Relaxed structures: Fm-3m BaS(100) on Fm-3m KCl(100)

5 cells of BaS(100) on 5 of KCl(100), with [03-1] along [01-3]; the film is strained by −2.3% and −2.3% in the plane and +1.1% along its normal. The learned potential PET-MAD placed the film on the substrate, for up to three pairs of terminations. DFT then relaxed up to 6 Å on each side of the interface, with the rest of the substrate held and the rest of the film rigid, and the same atoms of each slab alone.

The interface (30 Ba, 30 Cl, 30 K and 30 S atoms), relaxed in r2SCAN+rVV10:
120
Lattice="4.4126 8.8252 0 -8.8252 4.4126 0 0 0 50.4" pbc="T T F"
Cl -0.002 0.002 7.667
K -2.207 2.208 7.692
Cl -4.415 4.414 7.667
Cl -0.002 4.414 7.667
K -6.62 6.621 7.692
K -2.207 6.621 7.692
K 2.205 6.621 7.692
Cl -4.415 8.827 7.667
Cl -0.002 8.827 7.667
K -2.207 11.033 7.692
Cl -2.204 2.209 10.785
K -8.818 4.418 10.784
K -4.405 4.418 10.784
K 0.007 4.418 10.784
Cl -6.617 6.622 10.785
Cl -2.204 6.622 10.785
Cl 2.209 6.622 10.785
K -4.405 8.83 10.784
K 0.007 8.83 10.784
Cl -2.204 11.035 10.785
Cl 0 0 13.909
K -2.206 2.206 13.909
Cl -4.413 4.413 13.909
Cl 0 4.413 13.909
K -6.619 6.619 13.909
K -2.206 6.619 13.909
K 2.206 6.619 13.909
Cl -4.413 8.825 13.909
Cl 0 8.825 13.909
K -2.206 11.031 13.909
K 0 0 17.029
Cl -2.206 2.206 17.029
K -4.413 4.413 17.029
K 0 4.413 17.029
Cl -6.619 6.619 17.029
Cl -2.206 6.619 17.029
Cl 2.206 6.619 17.029
K -4.413 8.825 17.029
K 0 8.825 17.029
Cl -2.206 11.031 17.029
Cl -0.006 0.037 20.142
Cl -4.379 4.43 20.144
Cl 0.005 4.418 20.141
Cl -4.436 8.818 20.14
Cl 0.019 8.803 20.141
K -2.203 11.035 20.113
K -2.23 2.2 20.163
K -6.6 6.596 20.167
K 2.242 6.637 20.17
K -2.213 6.655 20.167
Cl -2.213 11.041 23.077
K -0.008 4.424 23.152
K 0.013 0.096 23.291
Cl -2.284 2.205 23.306
K -4.336 4.424 23.292
Cl -6.592 6.558 23.31
Cl -2.215 6.721 23.303
Cl 2.292 6.652 23.307
K -4.487 8.842 23.297
K 0.007 8.771 23.292
S -0.356 1.367 26.663
Ba -3.437 1.85 26.652
S -3.043 4.894 26.668
Ba -6.137 5.385 26.655
S 0.484 7.586 26.669
Ba -2.56 7.981 26.651
S -5.648 8.467 26.664
Ba -5.254 11.511 26.654
Ba 0.069 4.48 26.826
S -2.137 11.099 26.756
S -3.448 1.836 29.846
S -6.118 5.375 29.845
S -2.577 7.994 29.842
S -5.243 11.532 29.841
Ba -0.374 1.368 29.87
S 0.067 4.478 29.871
Ba -3.044 4.917 29.87
Ba 0.506 7.589 29.872
Ba -5.648 8.45 29.872
Ba -2.139 11.097 29.862
S -0.375 1.388 33.089
Ba -3.464 1.829 33.089
Ba 0.066 4.477 33.089
S -3.022 4.918 33.089
Ba -6.111 5.359 33.089
S 0.508 7.566 33.089
Ba -2.581 8.007 33.089
S -5.67 8.448 33.089
S -2.14 11.096 33.089
Ba -5.229 11.537 33.089
Ba -0.375 1.388 36.317
S -3.464 1.829 36.317
S 0.066 4.477 36.317
Ba -3.022 4.918 36.317
S -6.111 5.359 36.317
Ba 0.508 7.566 36.317
S -2.581 8.007 36.317
Ba -5.67 8.448 36.317
Ba -2.14 11.096 36.317
S -5.229 11.537 36.317
Ba -3.459 1.831 39.549
Ba 0.071 4.479 39.549
Ba -6.107 5.361 39.549
Ba -2.577 8.009 39.549
Ba -5.224 11.539 39.549
S -0.371 1.391 39.558
S -3.019 4.921 39.558
S 0.511 7.569 39.558
S -5.666 8.451 39.558
S -2.136 11.099 39.558
Ba -0.37 1.383 42.727
S -3.457 1.827 42.707
S 0.072 4.474 42.707
Ba -3.017 4.914 42.727
S -6.105 5.357 42.707
Ba 0.513 7.561 42.727
S -2.575 8.005 42.707
Ba -5.665 8.444 42.727
Ba -2.135 11.091 42.727
S -5.222 11.535 42.707

The strained slab of Fm-3m BaS(100) alone (30 Ba and 30 S atoms), relaxed in r2SCAN+rVV10:
60
Lattice="4.4126 8.8252 0 -8.8252 4.4126 0 0 0 30.24" pbc="T T F"
S -0.367 1.387 7.117
Ba -3.457 1.825 7.097
Ba 0.073 4.473 7.097
S -3.015 4.917 7.117
Ba -6.105 5.356 7.097
S 0.516 7.564 7.117
Ba -2.575 8.003 7.097
S -5.662 8.447 7.117
S -2.132 11.094 7.117
Ba -5.222 11.533 7.097
Ba -0.373 1.388 10.274
S -3.462 1.831 10.265
S 0.068 4.478 10.265
Ba -3.021 4.918 10.274
S -6.11 5.361 10.265
Ba 0.509 7.565 10.274
S -2.58 8.008 10.265
Ba -5.668 8.448 10.274
Ba -2.138 11.095 10.274
S -5.227 11.538 10.265
S -0.374 1.388 13.506
Ba -3.463 1.829 13.506
Ba 0.067 4.477 13.506
S -3.022 4.918 13.506
Ba -6.111 5.359 13.506
S 0.508 7.566 13.506
Ba -2.581 8.007 13.506
S -5.669 8.448 13.506
S -2.139 11.096 13.506
Ba -5.228 11.537 13.506
Ba -0.374 1.388 16.733
S -3.463 1.829 16.733
S 0.067 4.477 16.733
Ba -3.022 4.918 16.733
S -6.111 5.359 16.733
Ba 0.508 7.566 16.733
S -2.581 8.007 16.733
Ba -5.669 8.448 16.733
Ba -2.139 11.096 16.733
S -5.228 11.537 16.733
S -0.371 1.391 19.974
Ba -3.459 1.831 19.965
Ba 0.071 4.479 19.965
S -3.018 4.921 19.974
Ba -6.106 5.361 19.965
S 0.512 7.569 19.974
Ba -2.576 8.008 19.965
S -5.666 8.451 19.974
S -2.136 11.099 19.974
Ba -5.224 11.539 19.965
Ba -0.369 1.383 23.143
S -3.457 1.827 23.123
S 0.073 4.474 23.123
Ba -3.017 4.913 23.143
S -6.105 5.357 23.123
Ba 0.513 7.561 23.143
S -2.574 8.004 23.123
Ba -5.664 8.444 23.143
Ba -2.134 11.091 23.143
S -5.222 11.535 23.123
